Relaxed structures from a DFT study of atomic O adsorbed on Si-terminated tetragonal MoSi2(112) precovered with 7.3 O per nm²

They can include metastable forms and reference structures, such as a clean host or a free molecule. Learned potentials proposed many of the starting structures, and made any amorphous part.

A slab (Mo24O10Si60), relaxed in rev-vdW-DF2 with the first 48 atoms held:
94
Lattice="12.8556 0 0 -3.222 9.6417 0 0 0 22.5" pbc="T T F"
Si 3.178 3.18 6
Si 9.606 3.18 6
Si -0.039 6.394 6
Si 6.389 6.394 6
Si 3.172 9.608 6
Si 9.6 9.608 6
Si 5.609 2.397 6.673
Si 12.036 2.397 6.673
Si 2.392 5.611 6.673
Si 8.82 5.611 6.673
Si -0.825 8.825 6.673
Si 5.603 8.825 6.673
Mo 1.581 1.583 7.321
Mo 8.009 1.583 7.321
Mo 4.793 4.797 7.321
Mo 11.22 4.797 7.321
Mo 1.576 8.011 7.321
Mo 8.004 8.011 7.321
Si 3.982 0.769 7.968
Si 10.41 0.769 7.968
Si 0.765 3.983 7.968
Si 7.193 3.983 7.968
Si 3.977 7.197 7.968
Si 10.404 7.197 7.968
Si 3.196 3.199 8.641
Si 9.624 3.199 8.641
Si -0.02 6.413 8.641
Si 6.407 6.413 8.641
Si 3.191 9.627 8.641
Si 9.619 9.627 8.641
Mo 5.597 2.385 9.289
Mo 12.024 2.385 9.289
Mo 2.38 5.599 9.289
Mo 8.808 5.599 9.289
Mo -0.836 8.813 9.289
Mo 5.591 8.813 9.289
Si 1.57 1.571 9.937
Si 7.997 1.571 9.937
Si 4.781 4.785 9.937
Si 11.209 4.785 9.937
Si 1.564 7.999 9.937
Si 7.992 7.999 9.937
Si 4 0.787 10.609
Si 10.428 0.787 10.609
Si 0.784 4.001 10.609
Si 7.212 4.001 10.609
Si 3.995 7.215 10.609
Si 10.423 7.215 10.609
Mo -0.021 6.374 11.21
Mo 6.379 6.426 11.242
Mo 3.178 9.618 11.249
Mo 3.198 3.212 11.294
Mo 9.618 3.169 11.268
Mo 9.599 9.629 11.284
Si 12.058 2.369 11.84
Si 2.373 5.591 11.873
Si 5.55 8.803 11.931
Si 5.581 2.39 12.04
Si 8.787 5.618 11.95
Si -0.811 8.731 12.029
Si 1.613 1.599 12.491
Si 4.824 4.908 12.52
Si 8.027 7.988 12.497
Si 1.613 8.069 12.538
Si 8.018 1.65 12.599
Si -1.582 4.831 12.636
Mo 10.412 7.188 13.095
Mo 3.969 0.776 13.155
Mo 0.852 3.952 13.212
Mo 7.183 4.067 13.18
Mo 3.951 7.246 13.232
Mo 10.444 0.765 13.257
Si 9.768 3.13 13.772
Si 9.443 9.278 14.033
Si 3.021 2.933 14.088
Si -0.813 2.486 14.288
Si 2.099 5.856 14.315
Si 6.8 6.072 14.487
Si 5.624 8.945 14.473
Si 5.816 0.376 14.64
Si -0.855 9.173 14.647
Si 5.631 2.916 14.685
O 8.929 4.162 14.792
O 5.62 7.228 14.807
O 3.907 8.957 14.782
O 0.508 5.709 14.9
Si 9.489 5.833 14.996
O 0.92 0.292 15.138
Si -0.96 6.62 15.073
O 4.167 3.57 15.191
O 8.004 6.393 15.583
O 6.181 1.638 15.66
O -0.412 8.027 15.797
O 10.798 5.772 16.052

A slab (Mo24O10Si60), relaxed in rev-vdW-DF2 with the first 48 atoms held:
94
Lattice="12.8556 0 0 -3.222 9.6417 0 0 0 22.5" pbc="T T F"
Si 3.178 3.18 6
Si 9.606 3.18 6
Si -0.039 6.394 6
Si 6.389 6.394 6
Si 3.172 9.608 6
Si 9.6 9.608 6
Si 5.609 2.397 6.673
Si 12.036 2.397 6.673
Si 2.392 5.611 6.673
Si 8.82 5.611 6.673
Si -0.825 8.825 6.673
Si 5.603 8.825 6.673
Mo 1.581 1.583 7.321
Mo 8.009 1.583 7.321
Mo 4.793 4.797 7.321
Mo 11.22 4.797 7.321
Mo 1.576 8.011 7.321
Mo 8.004 8.011 7.321
Si 3.982 0.769 7.968
Si 10.41 0.769 7.968
Si 0.765 3.983 7.968
Si 7.193 3.983 7.968
Si 3.977 7.197 7.968
Si 10.404 7.197 7.968
Si 3.196 3.199 8.641
Si 9.624 3.199 8.641
Si -0.02 6.413 8.641
Si 6.407 6.413 8.641
Si 3.191 9.627 8.641
Si 9.619 9.627 8.641
Mo 5.597 2.385 9.289
Mo 12.024 2.385 9.289
Mo 2.38 5.599 9.289
Mo 8.808 5.599 9.289
Mo -0.836 8.813 9.289
Mo 5.591 8.813 9.289
Si 1.57 1.571 9.937
Si 7.997 1.571 9.937
Si 4.781 4.785 9.937
Si 11.209 4.785 9.937
Si 1.564 7.999 9.937
Si 7.992 7.999 9.937
Si 4 0.787 10.609
Si 10.428 0.787 10.609
Si 0.784 4.001 10.609
Si 7.212 4.001 10.609
Si 3.995 7.215 10.609
Si 10.423 7.215 10.609
Mo -0.019 6.386 11.196
Mo 3.181 3.209 11.323
Mo 9.642 3.188 11.331
Mo 6.388 6.432 11.294
Mo 3.178 9.623 11.256
Mo 9.605 9.62 11.282
Si 12.04 2.379 11.88
Si 2.36 5.596 11.866
Si -0.784 8.742 11.894
Si 5.553 8.797 11.912
Si 5.574 2.384 12.043
Si 8.817 5.622 11.951
Si 1.593 1.557 12.53
Si 4.81 4.897 12.536
Si 1.608 8.063 12.536
Si 8.009 1.631 12.613
Si -1.529 4.884 12.572
Si 8.037 8.007 12.562
Mo -2.393 7.227 13.112
Mo 10.411 0.711 13.194
Mo 3.943 0.76 13.151
Mo 0.815 3.963 13.22
Mo 7.189 4.056 13.168
Mo 3.936 7.242 13.234
Si 9.679 3.112 13.786
Si 9.528 9.466 13.917
Si 3.048 2.964 14.069
Si 2.108 5.838 14.304
Si 6.814 6.184 14.283
Si -0.437 2.159 14.383
Si -0.819 8.95 14.428
Si 5.583 8.918 14.444
Si 5.81 0.412 14.625
Si 5.668 2.982 14.73
O 10.748 2.295 14.842
O 8.937 4.213 14.776
O 5.571 7.217 14.801
O 3.875 8.962 14.783
O 0.505 5.63 14.895
Si 9.47 5.86 14.962
Si -0.955 6.531 15.077
O 4.176 3.58 15.207
O 7.986 6.464 15.455
O 6.18 1.661 15.663
O -0.418 7.974 15.753
O 10.764 5.756 16.048

A slab (Mo24O10Si60), relaxed in rev-vdW-DF2 with the first 48 atoms held:
94
Lattice="12.8556 0 0 -3.222 9.6417 0 0 0 22.5" pbc="T T F"
Si 3.178 3.18 6
Si 9.606 3.18 6
Si -0.039 6.394 6
Si 6.389 6.394 6
Si 3.172 9.608 6
Si 9.6 9.608 6
Si 5.609 2.397 6.673
Si 12.036 2.397 6.673
Si 2.392 5.611 6.673
Si 8.82 5.611 6.673
Si -0.825 8.825 6.673
Si 5.603 8.825 6.673
Mo 1.581 1.583 7.321
Mo 8.009 1.583 7.321
Mo 4.793 4.797 7.321
Mo 11.22 4.797 7.321
Mo 1.576 8.011 7.321
Mo 8.004 8.011 7.321
Si 3.982 0.769 7.968
Si 10.41 0.769 7.968
Si 0.765 3.983 7.968
Si 7.193 3.983 7.968
Si 3.977 7.197 7.968
Si 10.404 7.197 7.968
Si 3.196 3.199 8.641
Si 9.624 3.199 8.641
Si -0.02 6.413 8.641
Si 6.407 6.413 8.641
Si 3.191 9.627 8.641
Si 9.619 9.627 8.641
Mo 5.597 2.385 9.289
Mo 12.024 2.385 9.289
Mo 2.38 5.599 9.289
Mo 8.808 5.599 9.289
Mo -0.836 8.813 9.289
Mo 5.591 8.813 9.289
Si 1.57 1.571 9.937
Si 7.997 1.571 9.937
Si 4.781 4.785 9.937
Si 11.209 4.785 9.937
Si 1.564 7.999 9.937
Si 7.992 7.999 9.937
Si 4 0.787 10.609
Si 10.428 0.787 10.609
Si 0.784 4.001 10.609
Si 7.212 4.001 10.609
Si 3.995 7.215 10.609
Si 10.423 7.215 10.609
Mo -0.021 6.38 11.203
Mo 3.199 3.204 11.309
Mo 9.627 3.184 11.307
Mo 6.397 6.442 11.289
Mo 3.169 9.617 11.255
Mo 9.607 9.628 11.3
Si 12.039 2.384 11.898
Si 2.38 5.588 11.865
Si -0.783 8.737 11.878
Si 5.529 8.819 11.913
Si 5.582 2.382 12.039
Si 8.819 5.609 11.954
Si 1.591 1.587 12.541
Si 4.823 4.902 12.539
Si 1.615 8.041 12.536
Si 8.014 1.647 12.595
Si -1.548 4.85 12.573
Si 8.024 8.001 12.577
Mo 3.941 0.749 13.153
Mo 10.381 0.749 13.2
Mo 0.861 3.943 13.188
Mo 7.191 4.057 13.169
Mo -2.369 7.208 13.15
Mo 3.94 7.245 13.239
Si 9.623 9.392 13.804
Si 9.829 3.063 13.855
Si 3.067 2.959 14.06
Si 2.106 5.812 14.299
Si 6.826 6.169 14.333
Si -0.78 2.59 14.45
Si -0.683 8.849 14.421
Si 5.571 8.941 14.445
Si 5.821 0.432 14.612
Si 5.69 3.002 14.748
O 12.051 0.871 14.823
O 8.932 4.141 14.785
O 5.596 7.235 14.814
O 3.867 8.963 14.787
O 0.522 5.579 14.941
Si 9.479 5.788 14.981
Si -0.932 6.466 15.113
O 4.186 3.571 15.211
O 8.011 6.423 15.494
O 6.191 1.668 15.663
O -0.361 7.905 15.78
O 10.772 5.704 16.073

A slab (Mo24O9Si60), relaxed in rev-vdW-DF2 with the first 48 atoms held:
93
Lattice="12.8556 0 0 -3.222 9.6417 0 0 0 22.5" pbc="T T F"
Si 3.178 3.18 6
Si 9.606 3.18 6
Si -0.039 6.394 6
Si 6.389 6.394 6
Si 3.172 9.608 6
Si 9.6 9.608 6
Si 5.609 2.397 6.673
Si 12.036 2.397 6.673
Si 2.392 5.611 6.673
Si 8.82 5.611 6.673
Si -0.825 8.825 6.673
Si 5.603 8.825 6.673
Mo 1.581 1.583 7.321
Mo 8.009 1.583 7.321
Mo 4.793 4.797 7.321
Mo 11.22 4.797 7.321
Mo 1.576 8.011 7.321
Mo 8.004 8.011 7.321
Si 3.982 0.769 7.968
Si 10.41 0.769 7.968
Si 0.765 3.983 7.968
Si 7.193 3.983 7.968
Si 3.977 7.197 7.968
Si 10.404 7.197 7.968
Si 3.196 3.199 8.641
Si 9.624 3.199 8.641
Si -0.02 6.413 8.641
Si 6.407 6.413 8.641
Si 3.191 9.627 8.641
Si 9.619 9.627 8.641
Mo 5.597 2.385 9.289
Mo 12.024 2.385 9.289
Mo 2.38 5.599 9.289
Mo 8.808 5.599 9.289
Mo -0.836 8.813 9.289
Mo 5.591 8.813 9.289
Si 1.57 1.571 9.937
Si 7.997 1.571 9.937
Si 4.781 4.785 9.937
Si 11.209 4.785 9.937
Si 1.564 7.999 9.937
Si 7.992 7.999 9.937
Si 4 0.787 10.609
Si 10.428 0.787 10.609
Si 0.784 4.001 10.609
Si 7.212 4.001 10.609
Si 3.995 7.215 10.609
Si 10.423 7.215 10.609
Mo -0.019 6.386 11.196
Mo 3.187 3.209 11.328
Mo 9.644 3.182 11.334
Mo 6.388 6.433 11.296
Mo 3.177 9.624 11.267
Mo 9.603 9.629 11.274
Si 12.041 2.377 11.881
Si 2.361 5.598 11.861
Si 8.816 5.616 11.939
Si 5.559 8.799 11.91
Si -0.8 8.743 11.95
Si 5.571 2.377 12.065
Si 1.601 1.558 12.525
Si 4.815 4.896 12.54
Si 1.607 8.053 12.536
Si 8.018 1.626 12.618
Si -1.525 4.876 12.571
Si 8.041 8.014 12.563
Mo 10.438 7.201 13.073
Mo 3.935 0.741 13.162
Mo 10.427 0.71 13.199
Mo 0.82 3.971 13.223
Mo 7.201 4.057 13.173
Mo 3.944 7.243 13.234
Si 9.667 3.111 13.795
Si 9.591 9.476 13.899
Si 3.06 2.959 14.066
Si 2.121 5.853 14.292
Si 6.834 6.202 14.259
Si -0.442 2.166 14.377
Si 5.601 8.916 14.444
Si -0.803 8.885 14.546
Si 5.841 0.426 14.605
O 10.745 2.292 14.844
Si 5.696 3.011 14.754
O 8.975 4.233 14.801
O 5.582 7.215 14.797
O 3.896 8.968 14.789
O 0.517 5.727 14.914
Si 9.486 5.884 14.963
Si -0.962 6.6 14.99
O 4.188 3.572 15.21
O 7.999 6.486 15.441
O 6.197 1.67 15.657
O 10.782 5.891 16.061
